Relaxed point defects in Ba2NbN3 (C2/c)

Each is one defect in a periodic cell, named by the atoms that it adds and removes. Nearby atoms may have rearranged, and its site needn't be the most stable one. Unless it was free, the lattice is the bulk crystal's, which may come from another functional.

N in place of one Nb atom (Ba24N37Nb11, charge +1, atomic moments summing to 0.7 μB), loosely relaxed in r2SCAN:
72
Lattice="-9.2612 -5.9097 -0.0106 -9.2612 5.9097 -0.0106 0.357 0 -13.2721" pbc="T T T"
N -4.424 -1.086 -12.651
N -10.639 -1.011 -12.694
Ba -7.311 -1.325 -12.285
Ba -10.505 4.592 -12.339
Ba -13.637 -1.269 -12.162
N -16.905 -0.612 -12.133
N -3.975 1.877 -11.598
N -10.219 1.922 -11.52
N -7.636 -4.368 -11.414
Ba -10.551 -3.454 -11.405
N -17.283 0.294 -11.289
Ba -13.305 2.337 -11.279
Nb -10.423 0.026 -11.091
Nb -4.266 0.034 -11.1
Ba -7.318 2.58 -11.13
N -18.118 -0.056 -10.273
N -8.967 -0.861 -10.012
N -2.789 -0.78 -9.984
N -12.04 -0.159 -9.982
N -5.912 -0.096 -10.002
N -14.971 -1.205 -9.741
Nb -1.264 0.025 -8.971
Nb -7.55 -0.026 -8.872
Nb -13.687 -0.122 -8.809
Ba -7.46 -3.666 -8.579
N -14.101 1.811 -8.476
Ba -10.611 2.323 -8.523
Ba -4.413 2.351 -8.548
N -10.89 -4.099 -8.445
N -7.919 1.824 -8.403
Ba -4.446 -1.359 -7.688
Ba -7.471 4.516 -7.66
Ba -10.586 -1.368 -7.645
N -10.323 4.881 -7.418
N -7.32 -1.105 -7.308
N -13.364 -1.105 -7.164
N -7.697 -4.873 -6.035
N -4.627 1.047 -6.02
N -10.777 1.06 -5.977
Ba -10.561 -4.588 -5.699
Ba -13.647 1.338 -5.662
Ba -7.498 1.303 -5.656
N -10.227 -1.865 -4.895
N -4.016 -1.838 -4.948
N -7.176 4.037 -4.882
Ba -10.618 3.546 -4.759
Ba -13.67 -2.37 -4.734
Ba -7.519 -2.37 -4.746
Nb -16.741 -0.001 -4.459
Nb -10.602 -0.028 -4.412
Nb -4.404 -0.006 -4.448
N -9.114 -5.781 -3.312
N -12.258 0.02 -3.264
N -6.064 0.068 -3.319
N -9.152 0.833 -3.31
N -15.319 0.901 -3.349
N -2.972 0.887 -3.344
Nb -13.954 -0.002 -2.177
Nb -7.718 -0.047 -2.207
Nb -1.537 0.01 -2.238
Ba -7.771 3.449 -2.129
Ba -10.784 -2.355 -1.942
Ba -4.604 -2.356 -1.944
N -11.086 4.061 -1.771
N -8.048 -1.901 -1.72
N -14.459 -1.801 -1.667
Ba -7.747 -4.542 -1.064
Ba -10.823 1.334 -1.02
Ba -4.69 1.411 -1.033
N -10.592 -4.864 -0.654
N -7.553 1.028 -0.629
N -13.812 1.095 -0.603
